Relaxed crystal structures

Bi9In27Te18F (I-4m2), no spin, relaxed in r2SCAN+rVV10:
{"group": "I-4m2", "cell": {"a": 13.2, "c": 18.557}, "sites": [["F", "2a", 0, 0, 0], ["In", "8i", 0.1523, 0, 0.0771], ["In", "4f", 0, 0.5, 0.9161], ["In", "16j", 0.17, 0.3369, 0.0838], ["In", "8i", 0.1718, 0, 0.4135], ["Te", "8i", 0.1851, 0, 0.9133], ["Te", "4f", 0, 0.5, 0.0792], ["Te", "16j", 0.1684, 0.3334, 0.921], ["Te", "8i", 0.1638, 0, 0.5772], ["Bi", "8i", 0.165, 0, 0.2494], ["Bi", "2d", 0, 0.5, 0.75], ["Bi", "8h", 0.1665, 0.6665, 0.25], ["In", "8i", 0.1674, 0, 0.7484], ["In", "2c", 0, 0.5, 0.25], ["In", "8h", 0.3335, 0.8335, 0.25]]}

BiIn3Te2 (I4/mmm), relaxed in r2SCAN:
{"group": "I4/mmm", "cell": {"a": 4.429, "c": 18.599}, "sites": [["Bi", "2a", 0, 0, 0], ["In", "2b", 0, 0, 0.5], ["In", "4e", 0, 0, 0.1663], ["Te", "4e", 0, 0, 0.3292]]}
